Relaxed point defects in Fe5Co4 (I4/mmm)

Each is one defect in a periodic cell, named by the atoms that it adds and removes. Nearby atoms may have rearranged, and its site needn't be the most stable one. Unless it was free, the lattice is the bulk crystal's, which may come from another functional.

Ta in place of one Fe atom (Co32Fe39Ta, net moment 167.1 μB), relaxed in r2SCAN:
72
Lattice="8.5232 0 -5.6498 0 -8.5232 -5.6498 -8.5232 0 -5.6498" pbc="T T T"
Fe 0 -5.7 -14.115
Fe -4.261 -7.073 -12.712
Co -1.424 -7.099 -12.708
Co 1.424 -7.099 -12.708
Fe 4.261 -7.073 -12.712
Fe -1.45 -4.262 -12.712
Fe 1.45 -4.262 -12.712
Co -2.84 -5.683 -11.3
Fe 0 -5.711 -11.3
Co 2.84 -5.683 -11.3
Fe 0 -2.84 -11.3
Co -7.069 -7.069 -9.853
Fe -4.261 -7.073 -9.888
Co -1.424 -7.099 -9.892
Co 1.424 -7.099 -9.892
Fe 4.261 -7.073 -9.888
Co 7.069 -7.069 -9.853
Fe -4.262 -4.262 -9.892
Fe -1.45 -4.262 -9.888
Fe 1.45 -4.262 -9.888
Fe 4.262 -4.262 -9.892
Co -1.454 -1.454 -9.853
Co 1.454 -1.454 -9.853
Co -5.669 -5.669 -8.462
Co -2.854 -5.669 -8.488
Fe 0 -5.7 -8.484
Co 2.854 -5.669 -8.488
Co 5.669 -5.669 -8.462
Co -5.669 -2.854 -8.488
Co -2.854 -2.854 -8.462
Co 2.854 -2.854 -8.462
Co 5.669 -2.854 -8.488
Fe 0 -2.823 -8.466
Fe -2.823 0 -8.466
Fe 2.823 0 -8.466
Fe 0 0 -8.445
Co -1.454 -7.069 -7.097
Co 1.454 -7.069 -7.097
Fe -4.262 -4.262 -7.057
Fe -1.45 -4.261 -7.062
Fe 1.45 -4.261 -7.062
Fe 4.262 -4.262 -7.057
Co -7.069 -1.454 -7.097
Fe -4.261 -1.45 -7.062
Fe 4.261 -1.45 -7.062
Co 7.069 -1.454 -7.097
Co -1.424 -1.424 -7.058
Co 1.424 -1.424 -7.058
Co -2.848 -5.676 -5.65
Fe 0 -5.683 -5.65
Co 2.848 -5.676 -5.65
Co -5.676 -2.848 -5.65
Co -2.84 -2.84 -5.65
Fe 0 -2.813 -5.65
Co 2.84 -2.84 -5.65
Co 5.676 -2.848 -5.65
Fe -5.683 0 -5.65
Fe -2.813 0 -5.65
Fe 0 0 -5.65
Fe 2.813 0 -5.65
Fe 5.683 0 -5.65
Fe -1.45 -4.261 -4.238
Fe 1.45 -4.261 -4.238
Fe -4.261 -1.45 -4.238
Fe 4.261 -1.45 -4.238
Co -1.424 -1.424 -4.242
Co 1.424 -1.424 -4.242
Fe 0 0 -2.855
Fe 0 -2.823 -2.834
Fe -2.823 0 -2.834
Fe 2.823 0 -2.834
Ta 0 0 0

Ta in place of one Co atom (Co31Fe40Ta, net moment 167 μB), relaxed in r2SCAN:
72
Lattice="8.5232 0 -5.6498 0 -8.5232 -5.6498 -8.5232 0 -5.6498" pbc="T T T"
Fe -0.003 -5.709 -14.116
Fe -4.215 -7.116 -12.757
Co -1.418 -7.102 -12.708
Co 1.422 -7.102 -12.711
Fe 4.266 -7.074 -12.705
Fe -1.442 -4.26 -12.71
Fe 1.451 -4.259 -12.705
Fe 0.005 -8.519 -11.298
Fe 2.816 -8.519 -11.298
Fe 5.71 -8.519 -11.298
Ta -5.694 -5.697 -11.298
Co -2.826 -5.679 -11.298
Fe 0.006 -5.708 -11.298
Co 2.843 -5.681 -11.298
Co -2.829 -2.83 -11.298
Fe 0.005 -2.814 -11.298
Fe -0.005 -0.006 -11.298
Co -1.418 -7.102 -9.889
Co 1.423 -7.102 -9.886
Fe 4.266 -7.074 -9.892
Co 7.107 -7.103 -9.886
Fe -1.442 -4.26 -9.887
Fe 1.451 -4.258 -9.892
Fe 4.266 -4.258 -9.893
Co -1.418 -1.42 -9.891
Co 1.421 -1.418 -9.886
Co -7.142 -7.143 -9.85
Fe -4.214 -7.116 -9.84
Fe -4.212 -4.213 -9.838
Co -5.675 -5.676 -8.451
Co -2.827 -5.68 -8.464
Fe -0.003 -5.709 -8.481
Co 2.849 -5.676 -8.496
Co 5.696 -5.68 -8.483
Co -5.678 -2.829 -8.464
Co -2.825 -2.826 -8.461
Fe -0.006 -2.807 -8.483
Co 2.845 -2.829 -8.483
Co 5.698 -2.826 -8.486
Fe -2.806 -0.007 -8.483
Fe -0.013 -0.015 -8.456
Fe 2.816 -0.004 -8.466
Co -1.417 -7.103 -7.061
Co 1.382 -7.143 -7.097
Fe -4.257 -4.258 -7.054
Fe -1.445 -4.256 -7.06
Fe 1.409 -4.217 -7.107
Fe 4.312 -4.213 -7.109
Co -7.102 -1.418 -7.061
Fe -4.255 -1.446 -7.06
Co -1.418 -1.42 -7.054
Co 1.423 -1.419 -7.058
Fe 4.265 -1.443 -7.06
Co 7.105 -1.42 -7.056
Co -2.838 -5.68 -5.649
Fe -0.014 -5.698 -5.649
Co -5.678 -2.839 -5.649
Co -2.838 -2.84 -5.649
Fe -0.002 -2.805 -5.648
Co 2.846 -2.827 -5.649
Fe -5.696 -0.016 -5.648
Fe -2.804 -0.004 -5.648
Fe -1.445 -4.256 -4.238
Fe 1.409 -4.216 -4.19
Fe -4.255 -1.447 -4.237
Co -1.418 -1.42 -4.243
Co 1.423 -1.419 -4.239
Fe 4.265 -1.443 -4.237
Fe -0.006 -2.807 -2.814
Fe -2.806 -0.007 -2.814
Fe -0.013 -0.015 -2.84
Fe 2.816 -0.004 -2.831
